Relaxed structures from a DFT study of Cl substituting for W at the (103)[010] symmetric tilt grain boundary in C11b WSi2

They can include metastable forms and reference structures, such as a clean host or a free molecule. Learned potentials proposed many of the starting structures, and made any amorphous part.

A slab (140 Si and 70 W atoms), relaxed in r2SCAN with the first 15 atoms held:
210
Lattice="8.029 -6.1993 0 8.029 6.1993 0 0 0 39.41" pbc="T T F"
Si 8.028 -5.709 20.717
W 6.422 -3.69 20.716
W 9.634 -3.69 20.716
Si 4.816 -1.646 20.717
Si 8.028 -1.646 20.717
Si 11.24 -1.646 20.717
Si 3.211 0.49 20.717
Si 6.422 0.49 20.717
Si 9.634 0.49 20.717
Si 12.845 0.49 20.717
W 4.816 2.509 20.716
W 8.028 2.509 20.716
W 11.24 2.509 20.716
Si 6.422 4.553 20.717
Si 9.634 4.553 20.717
Si 3.262 -0.508 6.493
Si 6.474 -0.508 6.493
Si 9.685 -0.508 6.493
Si 12.897 -0.508 6.493
Si 8.079 5.691 6.493
Si 6.466 -4.494 6.584
Si 9.677 -4.494 6.584
Si 4.86 1.705 6.584
Si 8.072 1.705 6.584
Si 11.283 1.705 6.584
W 4.867 -2.532 6.666
W 8.079 -2.532 6.666
W 11.29 -2.532 6.666
W 6.473 3.667 6.666
W 9.685 3.667 6.666
W 1.652 -0.01 8.548
W 4.864 -0.01 8.548
W 8.076 -0.01 8.548
W 11.287 -0.01 8.548
W 14.499 -0.01 8.548
Si 8.076 -4.152 8.562
Si 3.259 -2.097 8.559
Si 6.471 -2.097 8.559
Si 9.682 -2.097 8.559
Si 12.894 -2.097 8.559
Si 3.259 2.047 8.562
Si 6.47 2.047 8.562
Si 9.682 2.047 8.562
Si 12.894 2.047 8.562
Si 8.077 4.102 8.559
Si 8.076 -5.789 10.57
W 6.47 -3.73 10.617
W 9.682 -3.73 10.617
Si 4.864 -1.666 10.594
Si 8.076 -1.666 10.594
Si 11.287 -1.666 10.594
Si 3.258 0.41 10.57
Si 6.47 0.41 10.57
Si 9.681 0.41 10.57
Si 12.893 0.41 10.57
W 4.864 2.469 10.617
W 8.076 2.469 10.617
W 11.287 2.469 10.617
Si 6.47 4.533 10.594
Si 9.682 4.533 10.594
Si 4.864 -3.307 12.605
Si 8.075 -3.307 12.605
Si 11.287 -3.307 12.605
W 3.258 -1.245 12.619
W 6.47 -1.245 12.619
W 9.681 -1.245 12.619
W 12.893 -1.245 12.619
Si 1.651 0.815 12.618
Si 4.863 0.815 12.618
Si 8.075 0.815 12.618
Si 11.286 0.815 12.618
Si 14.498 0.815 12.618
Si 6.47 2.892 12.605
Si 9.681 2.892 12.605
W 8.075 4.955 12.619
W 8.075 -4.953 14.644
Si 6.469 -2.893 14.648
Si 9.681 -2.893 14.648
Si 1.653 -0.813 14.627
Si 4.864 -0.813 14.627
Si 8.076 -0.813 14.627
Si 11.287 -0.813 14.627
Si 14.499 -0.813 14.627
W 3.258 1.246 14.644
W 6.469 1.246 14.644
W 9.681 1.246 14.644
W 12.892 1.246 14.644
Si 4.863 3.306 14.648
Si 8.075 3.306 14.648
Si 11.286 3.306 14.648
Si 6.469 -4.522 16.65
Si 9.68 -4.522 16.65
W 4.861 -2.461 16.666
W 8.073 -2.461 16.666
W 11.284 -2.461 16.666
Si 3.255 -0.406 16.666
Si 6.466 -0.406 16.666
Si 9.678 -0.406 16.666
Si 12.89 -0.406 16.666
Si 4.863 1.677 16.65
Si 8.074 1.677 16.65
Si 11.286 1.677 16.65
W 6.467 3.738 16.666
W 9.678 3.738 16.666
Si 8.072 5.793 16.667
Si 8.069 -4.116 18.687
Si 3.254 -2.035 18.689
Si 6.465 -2.035 18.689
Si 9.677 -2.035 18.689
Si 12.888 -2.035 18.689
W 1.68 0.022 18.678
W 4.891 0.022 18.678
W 8.103 0.022 18.678
W 11.314 0.022 18.678
W 14.526 0.022 18.678
Si 3.251 2.083 18.687
Si 6.463 2.083 18.687
Si 9.674 2.083 18.687
Si 12.886 2.083 18.687
Si 8.071 4.164 18.689
Si 7.988 -4.117 22.748
Si 3.169 -2.037 22.746
Si 6.38 -2.037 22.746
Si 9.592 -2.037 22.746
Si 12.803 -2.037 22.746
Si 3.171 2.082 22.748
Si 6.382 2.082 22.748
Si 9.594 2.082 22.748
Si 12.806 2.082 22.748
Si 7.986 4.162 22.746
W 1.531 0.021 22.754
W 4.742 0.021 22.754
W 7.954 0.021 22.753
W 11.166 0.021 22.754
W 14.377 0.021 22.754
Si 6.378 -4.521 24.785
Si 9.59 -4.521 24.785
W 4.774 -2.462 24.765
W 7.986 -2.462 24.765
W 11.197 -2.462 24.765
Si 3.169 -0.405 24.767
Si 6.38 -0.405 24.767
Si 9.592 -0.405 24.767
Si 12.803 -0.405 24.767
Si 4.772 1.678 24.785
Si 7.984 1.678 24.785
Si 11.196 1.679 24.785
W 6.38 3.737 24.765
W 9.592 3.737 24.765
Si 7.986 5.794 24.767
W 7.984 -4.953 26.793
Si 6.378 -2.893 26.79
Si 9.59 -2.893 26.79
Si 1.56 -0.815 26.805
Si 4.772 -0.815 26.805
Si 7.983 -0.815 26.805
Si 11.195 -0.815 26.805
Si 14.406 -0.815 26.805
W 3.167 1.247 26.793
W 6.378 1.247 26.793
W 9.59 1.246 26.793
W 12.801 1.247 26.792
Si 4.772 3.307 26.79
Si 7.984 3.307 26.79
Si 11.195 3.307 26.789
Si 4.773 -3.298 28.841
Si 7.984 -3.298 28.841
Si 11.196 -3.298 28.841
W 3.167 -1.238 28.793
W 6.378 -1.238 28.793
W 9.59 -1.238 28.793
W 12.802 -1.238 28.793
Si 1.562 0.825 28.817
Si 4.773 0.825 28.817
Si 7.985 0.825 28.817
Si 11.197 0.825 28.817
Si 14.408 0.825 28.817
Si 6.379 2.902 28.841
Si 9.59 2.902 28.841
W 7.984 4.961 28.794
Si 4.773 -1.661 30.849
Si 7.985 -1.661 30.849
Si 11.196 -1.661 30.849
Si 6.379 4.539 30.849
Si 9.591 4.539 30.849
Si 7.985 -5.805 30.852
W 6.378 -3.718 30.863
W 9.589 -3.718 30.863
Si 3.168 0.394 30.852
Si 6.379 0.394 30.851
Si 9.591 0.394 30.851
Si 12.802 0.394 30.851
W 4.772 2.481 30.863
W 7.984 2.481 30.862
W 11.195 2.481 30.863
W 1.563 -0.041 32.744
W 4.775 -0.041 32.744
W 7.987 -0.04 32.744
W 11.198 -0.041 32.744
W 14.41 -0.041 32.744
Si 3.163 -2.003 32.827
Si 6.375 -2.003 32.827
Si 9.586 -2.003 32.827
Si 12.798 -2.003 32.827
Si 7.98 4.196 32.826
Si 7.987 -4.216 32.918
Si 3.171 1.983 32.918
Si 6.382 1.983 32.917
Si 9.594 1.983 32.917
Si 12.805 1.983 32.917

A slab (1 Cl, 140 Si and 69 W atoms), relaxed in r2SCAN with the first 15 atoms held:
210
Lattice="8.029 -6.1993 0 8.029 6.1993 0 0 0 39.41" pbc="T T F"
Si 8.028 -5.709 20.717
W 6.422 -3.69 20.716
W 9.634 -3.69 20.716
Si 4.816 -1.646 20.717
Si 8.028 -1.646 20.717
Si 11.24 -1.646 20.717
Si 3.211 0.49 20.717
Si 6.422 0.49 20.717
Si 9.634 0.49 20.717
Si 12.845 0.49 20.717
W 4.816 2.509 20.716
W 8.028 2.509 20.716
W 11.24 2.509 20.716
Si 6.422 4.553 20.717
Si 9.634 4.553 20.717
Si 3.224 -0.508 6.494
Si 6.436 -0.508 6.494
Si 9.648 -0.508 6.494
Si 12.859 -0.508 6.494
Si 8.042 5.692 6.494
Si 6.428 -4.494 6.585
Si 9.64 -4.494 6.585
Si 4.822 1.706 6.585
Si 8.034 1.706 6.585
Si 11.245 1.706 6.585
W 4.829 -2.531 6.667
W 8.041 -2.531 6.667
W 11.252 -2.531 6.667
W 6.435 3.668 6.667
W 9.646 3.668 6.667
W 1.615 -0.009 8.549
W 4.826 -0.009 8.549
W 8.038 -0.009 8.549
W 11.25 -0.009 8.549
W 14.461 -0.009 8.549
Si 8.039 -4.151 8.562
Si 3.222 -2.097 8.56
Si 6.433 -2.097 8.56
Si 9.645 -2.097 8.56
Si 12.856 -2.097 8.56
Si 3.221 2.048 8.562
Si 6.433 2.048 8.562
Si 9.644 2.048 8.562
Si 12.856 2.048 8.562
Si 8.039 4.103 8.56
Si 8.038 -5.788 10.57
W 6.432 -3.729 10.617
W 9.644 -3.729 10.617
Si 4.827 -1.666 10.595
Si 8.038 -1.666 10.595
Si 11.25 -1.666 10.595
Si 3.221 0.411 10.57
Si 6.433 0.411 10.57
Si 9.644 0.411 10.57
Si 12.856 0.411 10.57
W 4.827 2.47 10.617
W 8.038 2.47 10.617
W 11.25 2.47 10.617
Si 6.433 4.534 10.595
Si 9.644 4.534 10.595
Si 4.827 -3.306 12.606
Si 8.038 -3.306 12.606
Si 11.25 -3.306 12.606
W 3.221 -1.244 12.619
W 6.433 -1.244 12.619
W 9.644 -1.244 12.619
W 12.856 -1.244 12.619
Si 1.615 0.816 12.619
Si 4.827 0.816 12.619
Si 8.038 0.815 12.619
Si 11.25 0.816 12.619
Si 14.461 0.816 12.619
Si 6.433 2.893 12.606
Si 9.644 2.893 12.606
W 8.038 4.955 12.619
W 8.038 -4.953 14.644
Si 6.432 -2.892 14.649
Si 9.644 -2.892 14.649
Si 1.615 -0.812 14.627
Si 4.827 -0.812 14.627
Si 8.038 -0.812 14.627
Si 11.25 -0.812 14.627
Si 14.462 -0.812 14.627
W 3.22 1.247 14.644
W 6.432 1.247 14.644
W 9.644 1.247 14.644
W 12.856 1.247 14.644
Si 4.827 3.307 14.649
Si 8.038 3.307 14.649
Si 11.25 3.307 14.649
Si 6.432 -4.521 16.651
Si 9.644 -4.522 16.651
W 4.826 -2.46 16.666
W 8.038 -2.46 16.666
W 11.249 -2.46 16.666
Si 3.22 -0.406 16.667
Si 6.432 -0.406 16.666
Si 9.643 -0.406 16.667
Si 12.855 -0.406 16.667
Si 4.826 1.678 16.651
Si 8.038 1.678 16.651
Si 11.25 1.678 16.651
W 6.432 3.739 16.666
W 9.643 3.739 16.666
Si 8.038 5.793 16.667
Si 8.037 -4.115 18.688
Si 3.22 -2.034 18.689
Si 6.431 -2.034 18.689
Si 9.643 -2.034 18.69
Si 12.854 -2.034 18.689
W 1.62 0.023 18.679
W 4.832 0.023 18.676
W 8.044 0.023 18.679
W 11.256 0.023 18.677
W 14.467 0.023 18.678
Si 3.219 2.085 18.688
Si 6.43 2.084 18.688
Si 9.643 2.084 18.688
Si 12.854 2.085 18.687
Si 8.037 4.165 18.69
Si 8.02 -4.115 22.748
Si 3.201 -2.035 22.745
Si 6.414 -2.034 22.745
Si 9.625 -2.034 22.745
Si 12.836 -2.035 22.746
Si 3.203 2.084 22.748
Si 6.414 2.084 22.747
Si 9.625 2.084 22.747
Si 12.836 2.084 22.747
Si 8.019 4.164 22.745
W 1.589 0.023 22.755
W 4.801 0.023 22.753
W 8.012 0.022 22.757
W 11.223 0.022 22.753
W 14.435 0.023 22.754
Si 6.41 -4.52 24.782
Si 9.628 -4.519 24.784
W 4.808 -2.459 24.762
W 8.02 -2.458 24.769
W 11.231 -2.46 24.765
Si 3.203 -0.403 24.766
Si 6.414 -0.404 24.769
Si 9.625 -0.405 24.769
Si 12.835 -0.405 24.767
Si 4.811 1.68 24.787
Si 8.018 1.679 24.786
Si 11.227 1.679 24.784
W 6.414 3.738 24.764
W 9.623 3.739 24.764
Si 8.019 5.796 24.765
W 8.02 -4.947 26.788
Si 6.414 -2.89 26.786
Si 9.627 -2.888 26.794
Si 1.592 -0.816 26.799
Si 4.811 -0.809 26.804
Si 8.019 -0.81 26.806
Si 11.226 -0.812 26.809
Si 14.441 -0.817 26.803
W 6.418 1.247 26.8
W 9.617 1.245 26.797
W 12.832 1.249 26.784
W 3.206 1.253 26.793
Si 4.809 3.307 26.791
Si 8.017 3.305 26.792
Si 11.228 3.307 26.785
Si 4.799 -3.293 28.817
Si 8.017 -3.282 28.837
Si 11.246 -3.296 28.843
W 3.197 -1.228 28.771
W 6.42 -1.231 28.804
W 9.616 -1.232 28.816
W 12.838 -1.241 28.783
Si 1.596 0.835 28.799
Si 4.828 0.818 28.837
Si 8.025 0.82 28.846
Si 11.208 0.816 28.834
Si 14.439 0.833 28.798
Si 9.624 2.892 28.847
W 8.02 4.95 28.796
Si 6.422 2.886 28.869
Si 8.009 -5.777 30.822
W 6.42 -3.706 30.821
W 9.626 -3.7 30.842
Si 4.788 -1.677 30.833
Si 11.227 -1.645 30.838
Si 3.198 0.424 30.813
Si 12.836 0.418 30.813
W 11.23 2.489 30.816
Si 6.404 4.553 30.83
Si 9.644 4.569 30.815
Si 8.019 -1.684 30.902
Si 6.465 0.322 30.915
W 4.823 2.49 30.902
Si 9.546 0.378 30.982
W 8.012 2.461 30.961
W 4.734 -0.058 32.723
W 1.577 0.02 32.699
W 11.276 -0.001 32.742
W 14.452 -0.02 32.713
Si 12.873 -1.934 32.784
Si 8.046 4.285 32.772
Si 8.009 -4.073 32.905
Si 6.152 -2.154 32.926
Si 9.884 -2.115 32.949
Si 3.04 -2.02 32.86
Si 6.441 1.734 32.889
Si 3.16 2.002 32.932
Si 9.793 2.038 32.937
Si 12.86 1.976 32.902
Cl 6.721 2.348 34.919

A slab (1 Cl, 140 Si and 69 W atoms), relaxed in r2SCAN with the first 15 atoms held:
210
Lattice="8.029 -6.1993 0 8.029 6.1993 0 0 0 39.41" pbc="T T F"
Si 8.028 -5.709 20.717
W 6.422 -3.69 20.716
W 9.634 -3.69 20.716
Si 4.816 -1.646 20.717
Si 8.028 -1.646 20.717
Si 11.24 -1.646 20.717
Si 3.211 0.49 20.717
Si 6.422 0.49 20.717
Si 9.634 0.49 20.717
Si 12.845 0.49 20.717
W 4.816 2.509 20.716
W 8.028 2.509 20.716
W 11.24 2.509 20.716
Si 6.422 4.553 20.717
Si 9.634 4.553 20.717
Cl 8.037 1.301 4.254
Si 8.031 1.73 6.376
Si 3.237 -0.479 6.496
Si 6.318 -0.504 6.513
Si 9.749 -0.505 6.511
Si 12.833 -0.481 6.494
Si 4.882 1.66 6.545
Si 11.177 1.662 6.547
Si 8.034 5.691 6.514
Si 6.418 -4.487 6.593
Si 9.638 -4.485 6.595
W 4.796 -2.538 6.66
W 8.033 -2.533 6.664
W 11.271 -2.539 6.658
W 6.407 3.694 6.682
W 9.661 3.695 6.682
W 8.031 -0.001 8.477
Si 6.426 2.047 8.547
Si 9.638 2.047 8.547
Si 8.032 -4.145 8.558
Si 3.216 -2.095 8.571
Si 6.422 -2.093 8.553
Si 9.643 -2.093 8.552
Si 12.849 -2.096 8.57
W 1.606 -0.004 8.556
W 4.806 -0.013 8.586
W 11.258 -0.013 8.586
W 14.456 -0.004 8.557
Si 3.231 2.042 8.557
Si 12.833 2.042 8.558
Si 8.033 4.103 8.563
Si 8.032 -5.785 10.572
W 6.425 -3.726 10.615
W 9.638 -3.725 10.615
Si 4.818 -1.665 10.598
Si 8.032 -1.662 10.581
Si 11.245 -1.665 10.598
Si 3.211 0.415 10.581
Si 6.433 0.412 10.561
Si 9.631 0.412 10.561
Si 12.852 0.415 10.581
W 4.824 2.472 10.62
W 8.032 2.465 10.61
W 11.24 2.472 10.62
Si 6.427 4.535 10.598
Si 9.636 4.535 10.598
Si 4.82 -3.305 12.607
Si 8.032 -3.304 12.602
Si 11.244 -3.305 12.607
W 3.214 -1.243 12.625
W 6.429 -1.244 12.616
W 9.634 -1.243 12.616
W 12.85 -1.243 12.624
Si 1.607 0.818 12.621
Si 4.823 0.815 12.618
Si 8.032 0.816 12.616
Si 11.24 0.815 12.618
Si 14.456 0.818 12.621
Si 6.427 2.892 12.605
Si 9.636 2.893 12.605
W 8.032 4.956 12.62
W 8.031 -4.952 14.645
Si 6.426 -2.891 14.648
Si 9.637 -2.891 14.648
Si 1.609 -0.811 14.629
Si 4.821 -0.811 14.627
Si 8.032 -0.811 14.626
Si 11.242 -0.811 14.627
Si 14.455 -0.812 14.629
W 3.214 1.248 14.645
W 6.427 1.247 14.645
W 9.636 1.247 14.645
W 12.849 1.248 14.644
Si 4.82 3.307 14.649
Si 8.031 3.308 14.65
Si 11.243 3.307 14.649
Si 6.425 -4.521 16.651
Si 9.637 -4.521 16.651
W 4.82 -2.46 16.666
W 8.031 -2.46 16.666
W 11.243 -2.46 16.666
Si 3.214 -0.405 16.667
Si 6.426 -0.406 16.667
Si 9.637 -0.406 16.667
Si 12.848 -0.405 16.667
Si 4.82 1.678 16.651
Si 8.031 1.678 16.652
Si 11.243 1.678 16.651
W 6.426 3.74 16.667
W 9.637 3.739 16.667
Si 8.031 5.794 16.667
Si 8.031 -4.115 18.688
Si 3.214 -2.034 18.69
Si 6.425 -2.034 18.69
Si 9.637 -2.034 18.69
Si 12.848 -2.034 18.69
W 1.609 0.023 18.678
W 4.821 0.023 18.677
W 8.033 0.023 18.678
W 11.245 0.023 18.678
W 14.456 0.023 18.678
Si 3.213 2.085 18.688
Si 6.425 2.085 18.688
Si 9.637 2.085 18.688
Si 12.848 2.085 18.688
Si 8.031 4.166 18.69
Si 8.025 -4.115 22.748
Si 3.208 -2.035 22.746
Si 6.42 -2.034 22.746
Si 9.63 -2.034 22.746
Si 12.842 -2.035 22.746
Si 3.208 2.084 22.748
Si 6.42 2.084 22.747
Si 9.631 2.084 22.747
Si 12.842 2.084 22.748
Si 8.025 4.164 22.745
W 1.599 0.023 22.754
W 4.812 0.022 22.753
W 8.023 0.022 22.755
W 11.233 0.023 22.753
W 14.446 0.023 22.754
Si 6.417 -4.519 24.783
Si 9.633 -4.519 24.783
W 4.814 -2.459 24.764
W 8.025 -2.458 24.769
W 11.236 -2.459 24.764
Si 3.209 -0.404 24.767
Si 6.42 -0.405 24.77
Si 9.631 -0.405 24.77
Si 12.841 -0.404 24.767
Si 4.817 1.679 24.785
Si 8.025 1.679 24.785
Si 11.233 1.679 24.785
W 6.421 3.739 24.763
W 9.63 3.739 24.763
Si 8.025 5.796 24.765
W 8.025 -4.944 26.787
Si 6.42 -2.886 26.792
Si 9.63 -2.886 26.792
Si 1.601 -0.816 26.801
Si 4.819 -0.809 26.81
Si 8.025 -0.809 26.811
Si 11.231 -0.809 26.81
Si 14.45 -0.816 26.801
W 6.424 1.245 26.796
W 9.626 1.245 26.796
W 3.21 1.252 26.786
W 12.84 1.252 26.787
Si 4.815 3.306 26.787
Si 8.025 3.306 26.791
Si 11.235 3.306 26.787
Si 4.807 -3.291 28.825
Si 8.025 -3.281 28.837
Si 11.243 -3.29 28.824
W 3.206 -1.233 28.778
W 6.43 -1.23 28.82
W 9.621 -1.23 28.821
W 12.844 -1.234 28.778
Si 1.603 0.831 28.798
Si 4.835 0.817 28.839
Si 11.215 0.817 28.839
Si 14.448 0.832 28.799
Si 9.625 2.887 28.849
W 8.025 4.952 28.79
Si 8.025 0.822 28.852
Si 6.426 2.887 28.85
Si 8.026 -5.779 30.817
W 6.432 -3.706 30.833
W 9.62 -3.707 30.831
Si 4.797 -1.662 30.844
Si 11.252 -1.663 30.845
Si 3.208 0.413 30.817
Si 12.843 0.413 30.817
W 4.807 2.484 30.826
W 11.243 2.485 30.826
Si 6.404 4.558 30.823
Si 9.647 4.557 30.824
Si 8.026 -1.675 30.903
W 8.026 2.478 30.917
Si 6.494 0.377 30.994
Si 9.558 0.377 30.994
W 1.579 -0.004 32.71
W 14.473 -0.002 32.71
W 4.74 -0.036 32.755
W 11.312 -0.036 32.754
Si 8.025 4.237 32.757
Si 8.029 -4.053 32.903
Si 6.172 -2.134 32.926
Si 9.88 -2.138 32.929
Si 3.076 -2.016 32.852
Si 12.973 -2.015 32.851
Si 3.182 1.979 32.906
Si 6.244 2.006 32.932
Si 9.81 2.005 32.935
Si 12.867 1.98 32.905

A slab (1 Cl, 140 Si and 69 W atoms), relaxed in r2SCAN with the first 15 atoms held:
210
Lattice="8.029 -6.1993 0 8.029 6.1993 0 0 0 39.41" pbc="T T F"
Si 8.028 -5.709 20.717
W 6.422 -3.69 20.716
W 9.634 -3.69 20.716
Si 4.816 -1.646 20.717
Si 8.028 -1.646 20.717
Si 11.24 -1.646 20.717
Si 3.211 0.49 20.717
Si 6.422 0.49 20.717
Si 9.634 0.49 20.717
Si 12.845 0.49 20.717
W 4.816 2.509 20.716
W 8.028 2.509 20.716
W 11.24 2.509 20.716
Si 6.422 4.553 20.717
Si 9.634 4.553 20.717
Si 3.217 -0.506 6.494
Si 6.429 -0.506 6.494
Si 9.64 -0.506 6.494
Si 12.852 -0.506 6.494
Si 8.034 5.694 6.494
Si 6.421 -4.492 6.585
Si 9.632 -4.492 6.585
Si 4.815 1.708 6.585
Si 8.027 1.708 6.585
Si 11.238 1.708 6.585
W 4.822 -2.53 6.667
W 8.033 -2.53 6.667
W 11.245 -2.53 6.667
W 6.428 3.67 6.667
W 9.639 3.67 6.667
W 1.608 -0.008 8.549
W 4.819 -0.008 8.549
W 8.031 -0.008 8.549
W 11.242 -0.008 8.549
W 14.454 -0.008 8.549
Si 8.031 -4.149 8.562
Si 3.214 -2.095 8.56
Si 6.426 -2.095 8.56
Si 9.638 -2.095 8.56
Si 12.849 -2.095 8.56
Si 3.214 2.05 8.562
Si 6.426 2.05 8.562
Si 9.637 2.05 8.563
Si 12.849 2.05 8.562
Si 8.032 4.104 8.56
Si 8.031 -5.787 10.57
W 6.425 -3.728 10.617
W 9.637 -3.728 10.617
Si 4.82 -1.664 10.595
Si 8.031 -1.664 10.595
Si 11.243 -1.664 10.595
Si 3.214 0.413 10.57
Si 6.425 0.413 10.57
Si 9.637 0.413 10.57
Si 12.848 0.413 10.57
W 4.819 2.472 10.617
W 8.031 2.472 10.617
W 11.242 2.472 10.617
Si 6.425 4.535 10.595
Si 9.637 4.535 10.595
Si 4.819 -3.305 12.606
Si 8.031 -3.305 12.606
Si 11.243 -3.305 12.606
W 3.214 -1.242 12.619
W 6.425 -1.242 12.619
W 9.637 -1.242 12.619
W 12.848 -1.242 12.619
Si 1.608 0.817 12.619
Si 4.819 0.817 12.619
Si 8.031 0.817 12.619
Si 11.242 0.817 12.619
Si 14.454 0.817 12.619
Si 6.425 2.894 12.606
Si 9.637 2.894 12.606
W 8.031 4.957 12.619
W 8.031 -4.951 14.645
Si 6.425 -2.891 14.649
Si 9.636 -2.891 14.649
Si 1.608 -0.811 14.627
Si 4.819 -0.811 14.627
Si 8.031 -0.811 14.627
Si 11.242 -0.811 14.627
Si 14.454 -0.811 14.627
W 3.213 1.248 14.644
W 6.425 1.248 14.644
W 9.636 1.248 14.644
W 12.848 1.248 14.644
Si 4.819 3.308 14.649
Si 8.031 3.308 14.649
Si 11.242 3.308 14.649
Si 6.425 -4.521 16.651
Si 9.636 -4.521 16.651
W 4.819 -2.459 16.666
W 8.03 -2.459 16.666
W 11.242 -2.459 16.666
Si 3.213 -0.405 16.667
Si 6.425 -0.405 16.667
Si 9.636 -0.405 16.666
Si 12.848 -0.405 16.667
Si 4.819 1.679 16.651
Si 8.031 1.679 16.651
Si 11.242 1.679 16.651
W 6.425 3.74 16.666
W 9.636 3.74 16.666
Si 8.03 5.794 16.667
Si 8.03 -4.114 18.688
Si 3.213 -2.033 18.689
Si 6.424 -2.033 18.69
Si 9.636 -2.033 18.69
Si 12.847 -2.033 18.689
W 1.608 0.024 18.678
W 4.819 0.024 18.677
W 8.031 0.024 18.678
W 11.243 0.024 18.677
W 14.454 0.024 18.678
Si 3.213 2.085 18.688
Si 6.424 2.085 18.688
Si 9.636 2.085 18.688
Si 12.848 2.085 18.688
Si 8.03 4.166 18.69
Si 8.027 -4.115 22.748
Si 3.209 -2.035 22.745
Si 6.421 -2.035 22.745
Si 9.631 -2.034 22.745
Si 12.843 -2.035 22.745
Si 3.209 2.084 22.747
Si 6.421 2.083 22.747
Si 9.632 2.084 22.747
Si 12.844 2.084 22.747
Si 8.026 4.164 22.745
W 1.601 0.023 22.755
W 4.813 0.022 22.754
W 8.024 0.022 22.756
W 11.235 0.023 22.753
W 14.448 0.023 22.755
Si 6.419 -4.52 24.783
Si 9.635 -4.52 24.783
W 4.816 -2.46 24.765
W 8.026 -2.459 24.769
W 11.237 -2.46 24.764
Si 3.21 -0.406 24.768
Si 6.421 -0.406 24.77
Si 9.631 -0.406 24.769
Si 12.843 -0.405 24.766
Si 4.818 1.679 24.784
Si 8.025 1.678 24.785
Si 11.235 1.678 24.783
W 6.422 3.738 24.764
W 9.631 3.738 24.765
Si 8.027 5.795 24.766
W 8.028 -4.948 26.79
Si 6.422 -2.887 26.79
Si 9.632 -2.889 26.791
Si 1.604 -0.818 26.806
Si 4.82 -0.811 26.809
Si 8.024 -0.811 26.812
Si 11.232 -0.812 26.807
Si 14.45 -0.819 26.803
W 6.423 1.244 26.797
W 9.626 1.244 26.793
W 3.212 1.25 26.789
W 12.842 1.25 26.785
Si 4.815 3.304 26.786
Si 8.025 3.305 26.789
Si 11.238 3.307 26.785
Si 4.813 -3.292 28.818
Si 8.025 -3.284 28.833
Si 11.244 -3.299 28.825
W 3.216 -1.233 28.786
W 6.428 -1.229 28.827
W 9.62 -1.231 28.822
W 12.844 -1.241 28.781
Si 1.608 0.823 28.806
Si 4.832 0.809 28.842
Si 8.024 0.818 28.847
Si 11.22 0.817 28.826
Si 14.452 0.826 28.799
Si 6.423 2.885 28.848
Si 9.628 2.892 28.837
W 8.025 4.947 28.795
Si 8.025 -5.797 30.839
W 6.428 -3.708 30.818
W 9.627 -3.71 30.829
Si 11.252 -1.663 30.838
Si 12.843 0.411 30.812
W 4.803 2.468 30.845
W 11.247 2.486 30.805
Si 6.4 4.554 30.829
Si 9.651 4.556 30.826
Si 4.798 -1.663 30.869
Si 8.026 -1.685 30.904
Si 3.225 0.396 30.855
W 8.031 2.466 30.915
Si 6.469 0.381 30.989
Si 9.596 0.394 30.953
W 1.602 -0.011 32.716
W 11.309 -0.029 32.745
W 14.429 -0.014 32.719
Si 3.086 -2.074 32.842
Si 12.925 -2.035 32.845
Si 8.009 4.254 32.766
Si 8.022 -4.125 32.895
Si 6.315 -2.112 32.873
Si 9.775 -2.049 32.87
W 4.774 -0.025 32.917
Si 3.129 2.047 32.88
Si 6.34 2.012 32.884
Si 9.797 1.992 32.915
Si 12.848 2.044 32.891
Cl 4.659 -0.115 35.263
